Relaxed structures: BaAuIn3

In BaAuIn3, every In atom was replaced by Ga, Cd or Pb. Each began in the structure of BaAuIn3, and the atoms and the lattice relaxed within its symmetry.

BaAuIn3 (I4mm), relaxed in LDA (VASP):
{"group": "I4mm", "cell": {"a": 4.712, "c": 11.768}, "sites": [["Au", "2a", 0, 0, 0.6223], ["Ba", "2a", 0, 0, 0.0011], ["In", "2a", 0, 0, 0.3945], ["In", "4b", 0, 0.5, 0.2449]]}

BaAuIn3 (I4mm), relaxed in r2SCAN+SOC (our DFT code):
{"group": "I4mm", "cell": {"a": 4.803, "c": 12.023}, "sites": [["Au", "2a", 0, 0, 0.6224], ["Ba", "2a", 0, 0, 0.0021], ["In", "2a", 0, 0, 0.3948], ["In", "4b", 0, 0.5, 0.2443]]}

BaAuIn3 (I4mm), relaxed in MS0 (VASP):
{"group": "I4mm", "cell": {"a": 4.797, "c": 11.903}, "sites": [["Au", "2a", 0, 0, 0.6237], ["Ba", "2a", 0, 0, 0.0013], ["In", "2a", 0, 0, 0.395], ["In", "4b", 0, 0.5, 0.2439]]}

BaAuIn3 (I4mm), relaxed in AM05 (SIESTA):
{"group": "I4mm", "cell": {"a": 4.737, "c": 12.202}, "sites": [["Au", "2a", 0, 0, 0.6181], ["Ba", "2a", 0, 0, 0.0047], ["In", "2a", 0, 0, 0.3942], ["In", "4b", 0, 0.5, 0.2454]]}

BaAuGa3 (I4mm), relaxed in LDA (VASP):
{"group": "I4mm", "cell": {"a": 4.448, "c": 10.767}, "sites": [["Au", "2a", 0, 0, 0.6257], ["Ba", "2a", 0, 0, 0.9965], ["Ga", "2a", 0, 0, 0.3851], ["Ga", "4b", 0, 0.5, 0.2503]]}

BaAuGa3 (I4mm), relaxed in r2SCAN+SOC (our DFT code):
{"group": "I4mm", "cell": {"a": 4.524, "c": 10.997}, "sites": [["Au", "2a", 0, 0, 0.6267], ["Ba", "2a", 0, 0, 0.9973], ["Ga", "2a", 0, 0, 0.3847], ["Ga", "4b", 0, 0.5, 0.2495]]}

BaAuGa3 (I4mm), relaxed in MS0 (VASP):
{"group": "I4mm", "cell": {"a": 4.533, "c": 10.911}, "sites": [["Au", "2a", 0, 0, 0.6274], ["Ba", "2a", 0, 0, 0.9951], ["Ga", "2a", 0, 0, 0.388], ["Ga", "4b", 0, 0.5, 0.2487]]}

BaAuCd3 (I4mm), relaxed in PBEsol (our DFT code):
{"group": "I4mm", "cell": {"a": 4.592, "c": 12.338}, "sites": [["Au", "2a", 0, 0, 0.6129], ["Ba", "2a", 0, 0, 0.0094], ["Cd", "2a", 0, 0, 0.3892], ["Cd", "4b", 0, 0.5, 0.2481]]}

BaAuCd3 (I4mm), relaxed in LDA (VASP):
{"group": "I4mm", "cell": {"a": 4.532, "c": 12.216}, "sites": [["Au", "2a", 0, 0, 0.6126], ["Ba", "2a", 0, 0, 0.0093], ["Cd", "2a", 0, 0, 0.3888], ["Cd", "4b", 0, 0.5, 0.2486]]}

BaAuCd3 (I4mm), relaxed in r2SCAN+SOC (our DFT code):
{"group": "I4mm", "cell": {"a": 4.66, "c": 12.402}, "sites": [["Au", "2a", 0, 0, 0.614], ["Ba", "2a", 0, 0, 0.0092], ["Cd", "2a", 0, 0, 0.3889], ["Cd", "4b", 0, 0.5, 0.2479]]}

BaAuCd3 (I4mm), relaxed in MS0 (VASP):
{"group": "I4mm", "cell": {"a": 4.666, "c": 12.31}, "sites": [["Au", "2a", 0, 0, 0.615], ["Ba", "2a", 0, 0, 0.0089], ["Cd", "2a", 0, 0, 0.3889], ["Cd", "4b", 0, 0.5, 0.2475]]}

BaAuCd3 (I4mm), relaxed in HSE06 (our DFT code):
{"group": "I4mm", "cell": {"a": 4.654, "c": 12.775}, "sites": [["Au", "2a", 0, 0, 0.6114], ["Ba", "2a", 0, 0, 0.0104], ["Cd", "2a", 0, 0, 0.3905], ["Cd", "4b", 0, 0.5, 0.2477]]}

BaAuPb3 (I4mm), relaxed in PBEsol (our DFT code):
{"group": "I4mm", "cell": {"a": 5.18, "c": 11.514}, "sites": [["Au", "2a", 0, 0, 0.6352], ["Ba", "2a", 0, 0, 0.9932], ["Pb", "2a", 0, 0, 0.3963], ["Pb", "4b", 0, 0.5, 0.2416]]}

BaAuPb3 (I4mm), relaxed in LDA (VASP):
{"group": "I4mm", "cell": {"a": 5.137, "c": 11.358}, "sites": [["Au", "2a", 0, 0, 0.6363], ["Ba", "2a", 0, 0, 0.992], ["Pb", "2a", 0, 0, 0.3969], ["Pb", "4b", 0, 0.5, 0.2413]]}

BaAuPb3 (I4mm), relaxed in r2SCAN+SOC (our DFT code):
{"group": "I4mm", "cell": {"a": 5.256, "c": 11.46}, "sites": [["Au", "2a", 0, 0, 0.6384], ["Ba", "2a", 0, 0, 0.9923], ["Pb", "2a", 0, 0, 0.3953], ["Pb", "4b", 0, 0.5, 0.2409]]}

BaAuPb3 (I4mm), relaxed in MS0 (VASP):
{"group": "I4mm", "cell": {"a": 5.181, "c": 11.554}, "sites": [["Au", "2a", 0, 0, 0.6349], ["Ba", "2a", 0, 0, 0.9932], ["Pb", "2a", 0, 0, 0.3963], ["Pb", "4b", 0, 0.5, 0.2417]]}

BaAuPb3 (I4mm), relaxed in HSE06 (our DFT code):
{"group": "I4mm", "cell": {"a": 5.227, "c": 11.662}, "sites": [["Au", "2a", 0, 0, 0.634], ["Ba", "2a", 0, 0, 0.9945], ["Pb", "2a", 0, 0, 0.395], ["Pb", "4b", 0, 0.5, 0.2422]]}

BaAuPb3 (I4mm), relaxed in AM05 (SIESTA):
{"group": "I4mm", "cell": {"a": 5.233, "c": 11.554}, "sites": [["Au", "2a", 0, 0, 0.6358], ["Ba", "2a", 0, 0, 0.9934], ["Pb", "2a", 0, 0, 0.3956], ["Pb", "4b", 0, 0.5, 0.2415]]}

BaAuPb3 (I4mm), held on the lattice of BaAuIn3, relaxed in r2SCAN (our DFT code):
{"group": "I4mm", "cell": {"a": 4.814, "c": 12.043}, "sites": [["Au", "2a", 0, 0, 0.6212], ["Ba", "2a", 0, 0, 0.0006], ["Pb", "2a", 0, 0, 0.3982], ["Pb", "4b", 0, 0.5, 0.2439]]}

BaAuPb3 (I4mm), held on the lattice of BaAuIn3, relaxed in PBEsol (our DFT code):
{"group": "I4mm", "cell": {"a": 4.759, "c": 11.932}, "sites": [["Au", "2a", 0, 0, 0.621], ["Ba", "2a", 0, 0, 0.0003], ["Pb", "2a", 0, 0, 0.3989], ["Pb", "4b", 0, 0.5, 0.2438]]}

BaAuPb3 (I4mm), held on the lattice of BaAuIn3, relaxed in LDA (VASP):
{"group": "I4mm", "cell": {"a": 4.713, "c": 11.763}, "sites": [["Au", "2a", 0, 0, 0.6218], ["Ba", "2a", 0, 0, 0.9991], ["Pb", "2a", 0, 0, 0.3994], ["Pb", "4b", 0, 0.5, 0.2437]]}

BaAuPb3 (I4mm), held on the lattice of BaAuIn3, relaxed in r2SCAN+SOC (our DFT code):
{"group": "I4mm", "cell": {"a": 4.804, "c": 12.021}, "sites": [["Au", "2a", 0, 0, 0.6218], ["Ba", "2a", 0, 0, 0.9998], ["Pb", "2a", 0, 0, 0.3989], ["Pb", "4b", 0, 0.5, 0.2437]]}

BaAuPb3 (I4mm), held on the lattice of BaAuIn3, relaxed in MS0 (VASP):
{"group": "I4mm", "cell": {"a": 4.798, "c": 11.902}, "sites": [["Au", "2a", 0, 0, 0.6227], ["Ba", "2a", 0, 0, 0.9994], ["Pb", "2a", 0, 0, 0.3984], ["Pb", "4b", 0, 0.5, 0.2436]]}

BaAuPb3 (I4mm), held on the lattice of BaAuIn3, relaxed in HSE06 (our DFT code):
{"group": "I4mm", "cell": {"a": 4.786, "c": 12.214}, "sites": [["Au", "2a", 0, 0, 0.6191], ["Ba", "2a", 0, 0, 0.0021], ["Pb", "2a", 0, 0, 0.3985], ["Pb", "4b", 0, 0.5, 0.2441]]}
